Relaxed structures from a DFT study of the gas-phase oxidative addition RhCp(CO) + HI → RhHCpI(CO)

They can include metastable forms and fragments. Learned potentials proposed many of the starting structures.

A free molecule (6 C, 6 H, 1 I, 1 O and 1 Rh atoms, singlet), relaxed in ωB97X-D3(BJ):
15
pbc="F F F"
Rh 0.375 0.777 0.022
C -1.243 -0.569 0.684
H -1.944 -0.333 1.483
C -0.018 -1.329 0.825
H 0.39 -1.711 1.76
C 0.57 -1.437 -0.445
H 1.53 -1.897 -0.676
C -0.287 -0.767 -1.401
H -0.101 -0.684 -2.471
C -1.432 -0.293 -0.704
H -2.273 0.244 -1.14
C 0.862 1.854 1.469
O 1.161 2.524 2.338
H -0.139 2.115 -0.537
I 2.547 1.507 -1.207

The reactants' complex (6 C, 6 H, 1 I, 1 O and 1 Rh atoms, singlet), relaxed in ωB97X-D3(BJ):
15
pbc="F F F"
Rh -0.419 0.651 -0.234
C -0.651 -1.461 0.113
H -1.542 -2.01 -0.193
C 0.572 -1.365 -0.648
H 0.743 -1.761 -1.647
C 1.466 -0.599 0.123
H 2.469 -0.292 -0.173
C 0.853 -0.319 1.407
H 1.324 0.23 2.222
C -0.427 -0.901 1.427
H -1.136 -0.893 2.252
C -1.999 1.101 -1.055
O -2.986 1.387 -1.572
I 0.444 3.073 -0.322
H 1.289 3.159 -1.702
